Relaxed surfaces of LiNiSn (P63/mmc)

Miller indices refer to the conventional cell with roughly a = 4.4 Å, c = 5.4 Å. A slab's termination, or an adsorbate's site, needn't be the most stable one. Unless it was free, the lattice is the bulk crystal's, which may come from another functional.

A (0001) slab (12 Li, 12 Ni and 12 Sn atoms), relaxed in r2SCAN:
36
Lattice="4.4286 0 0 0 7.6705 0 0 0 30.3339" pbc="T T F"
Li 0 7.643 7.091
Sn 2.214 1.328 8.33
Sn 0 5.069 8.421
Ni 2.214 6.432 8.584
Ni 0 2.505 8.854
Li 2.214 3.831 9.696
Li 0 0.002 9.778
Ni 2.214 1.3 10.964
Ni 0 5.102 11.108
Sn 2.214 6.393 11.112
Sn 0 2.555 11.341
Li 2.214 3.902 12.508
Li 0 7.601 12.477
Sn 2.214 1.277 13.71
Ni 2.214 6.393 13.793
Sn 0 5.113 13.863
Ni 0 2.55 13.953
Li 0 0.028 15.144
Li 2.214 3.807 15.189
Ni 2.214 1.285 16.381
Ni 0 5.113 16.541
Sn 2.214 6.393 16.471
Sn 0 2.558 16.624
Li 0 7.604 17.825
Li 2.214 3.905 17.857
Sn 2.214 1.281 18.993
Sn 0 5.113 19.222
Ni 2.214 6.403 19.226
Ni 0 2.535 19.37
Li 0 0.004 20.638
Li 2.214 3.833 20.555
Ni 2.214 1.33 21.48
Ni 0 5.073 21.75
Sn 2.214 6.437 21.913
Sn 0 2.507 22.003
Li 2.214 3.863 23.243

A (0001) slab (6 Li, 6 Ni and 6 Sn atoms), relaxed in r2SCAN with the first 6 atoms held:
18
Lattice="4.4286 0 0 -2.2143 3.8353 0 0 0 28.996" pbc="T T F"
Ni 2.214 1.278 12.491
Sn 0 2.557 12.491
Li 0 0 13.829
Sn 2.214 1.278 15.167
Ni 0 2.557 15.167
Li 0 0 16.505
Sn 0 2.557 6.952
Ni 2.214 1.278 7.45
Li 0 0 8.291
Ni 0 2.557 9.572
Sn 2.214 1.278 9.906
Li 0 0 11.138
Sn 0 2.557 17.831
Ni 2.214 1.278 17.89
Li 0 0 19.202
Ni 0 2.557 20.409
Sn 2.214 1.278 20.58
Li 0 0 21.853

A (10-10) slab (8 Li, 8 Ni and 8 Sn atoms), relaxed in r2SCAN:
24
Lattice="4.4286 0 0 0 5.3513 0 0 0 29.6211" pbc="T T F"
Li 0 2.587 7.275
Sn 2.214 4.411 8.322
Ni 2.214 1.823 8.746
Ni 0 3.623 9.634
Sn 0 0.983 9.672
Li 2.214 2.664 11.052
Li 2.214 5.321 11.066
Ni 0 1.371 12.239
Sn 0 4.033 12.237
Ni 2.214 3.981 13.515
Sn 2.214 1.308 13.554
Li 0 2.666 14.811
Li 0 5.341 14.81
Ni 2.214 1.306 16.106
Sn 2.214 3.983 16.067
Sn 0 1.357 17.384
Ni 0 4.047 17.382
Li 2.214 2.645 18.555
Li 2.214 5.34 18.569
Sn 0 3.659 19.949
Ni 0 0.948 19.987
Ni 2.214 4.498 20.876
Sn 2.214 1.736 21.299
Li 0 5.262 22.346

A (10-12) slab (10 Li, 10 Ni and 10 Sn atoms), relaxed in r2SCAN:
30
Lattice="4.4286 0 0 0 9.3527 0 0 0 23.7891" pbc="T T F"
Li 0 1.482 7.334
Sn 0 4.479 7.314
Li 2.214 6.205 7.261
Sn 0 7.876 7.689
Ni 2.214 8.924 7.824
Ni 2.214 3.503 7.962
Sn 2.214 1.419 9.403
Ni 0 6.009 9.498
Li 0 3.075 9.713
Ni 0 0.089 9.81
Li 2.214 7.646 9.784
Sn 2.214 4.864 10.09
Ni 2.214 2.764 11.593
Sn 0 7.569 11.633
Li 0 4.593 11.895
Li 2.214 9.269 11.895
Sn 0 1.616 12.156
Ni 2.214 6.421 12.196
Sn 2.214 4.322 13.699
Li 2.214 1.539 14.005
Ni 0 9.097 13.979
Li 0 6.11 14.076
Ni 0 3.176 14.291
Sn 2.214 7.766 14.387
Ni 2.214 5.683 15.827
Ni 2.214 0.261 15.965
Sn 0 1.31 16.1
Li 2.214 2.981 16.528
Sn 0 4.706 16.475
Li 0 7.703 16.456

A (10-13) slab (28 Li, 28 Ni and 28 Sn atoms), relaxed in r2SCAN:
84
Lattice="8.8572 0 0 2.2143 12.6894 0 0 0 25.6017" pbc="T T F"
Li 2.173 12.354 7.113
Sn 6.415 1.154 7.382
Li 6.579 4.229 7.581
Sn 2.167 1.379 7.67
Ni 8.654 2.291 7.791
Li 2.265 4.536 7.765
Ni 4.371 2.478 7.889
Sn 6.649 7.049 7.897
Sn 2.219 7.606 8.435
Li 4.577 9.201 8.446
Li 8.701 9.218 8.404
Ni 8.863 6.412 8.837
Ni 4.442 6.432 8.858
Ni 8.903 12.027 9.171
Sn 2.217 10.684 9.346
Ni 4.358 12.072 9.317
Sn 6.628 10.872 9.445
Ni 6.631 2.469 9.536
Li 4.382 0.888 9.593
Li 8.87 0.891 9.636
Sn 8.801 3.991 9.596
Sn 4.514 4.049 9.745
Ni 2.245 2.707 9.904
Ni 6.636 8.371 10.062
Li 2.2 5.648 10.349
Li 6.677 5.601 10.439
Ni 2.207 8.727 11.006
Sn 4.454 7.495 11.109
Sn 8.828 7.488 11.079
Li 4.37 10.331 11.215
Li 8.904 10.328 11.173
Sn 6.629 0.594 11.351
Sn 2.211 0.635 11.52
Ni 2.215 11.97 11.673
Ni 6.635 12.041 11.845
Li 8.663 2.349 11.905
Li 4.585 2.298 11.975
Ni 8.864 5.085 12.103
Ni 4.399 5.098 12.16
Sn 2.202 3.795 12.358
Sn 6.648 9.607 12.635
Li 2.214 6.863 12.801
Li 6.643 6.863 12.801
Sn 6.637 4.118 12.967
Sn 2.226 9.93 13.244
Ni 8.887 8.627 13.442
Ni 4.421 8.64 13.499
Li 8.701 11.427 13.627
Li 4.623 11.376 13.697
Ni 6.65 1.684 13.756
Ni 2.214 1.755 13.929
Sn 8.86 0.401 14.081
Sn 4.442 0.442 14.25
Li 4.381 3.398 14.429
Li 8.916 3.395 14.386
Sn 4.458 6.237 14.522
Sn 8.832 6.23 14.493
Ni 2.222 4.998 14.596
Li 6.609 8.124 15.162
Li 2.229 8.077 15.253
Ni 6.65 5.354 15.54
Ni 2.183 11.018 15.697
Sn 8.771 9.676 15.857
Li 2.201 0.145 15.965
Li 6.69 0.148 16.009
Sn 4.484 9.734 16.006
Ni 6.655 11.256 16.066
Sn 6.658 2.854 16.156
Ni 8.927 1.654 16.284
Sn 2.212 3.042 16.256
Ni 4.382 1.698 16.431
Ni 8.844 7.294 16.744
Ni 4.423 7.313 16.764
Li 4.585 4.507 17.198
Li 8.708 4.524 17.156
Sn 2.21 6.119 17.167
Sn 6.637 6.676 17.704
Ni 8.914 11.248 17.713
Li 2.163 9.189 17.837
Ni 4.632 11.435 17.81
Sn 2.262 12.347 17.932
Li 6.707 9.496 18.021
Sn 6.871 12.571 18.22
Li 2.255 1.371 18.489
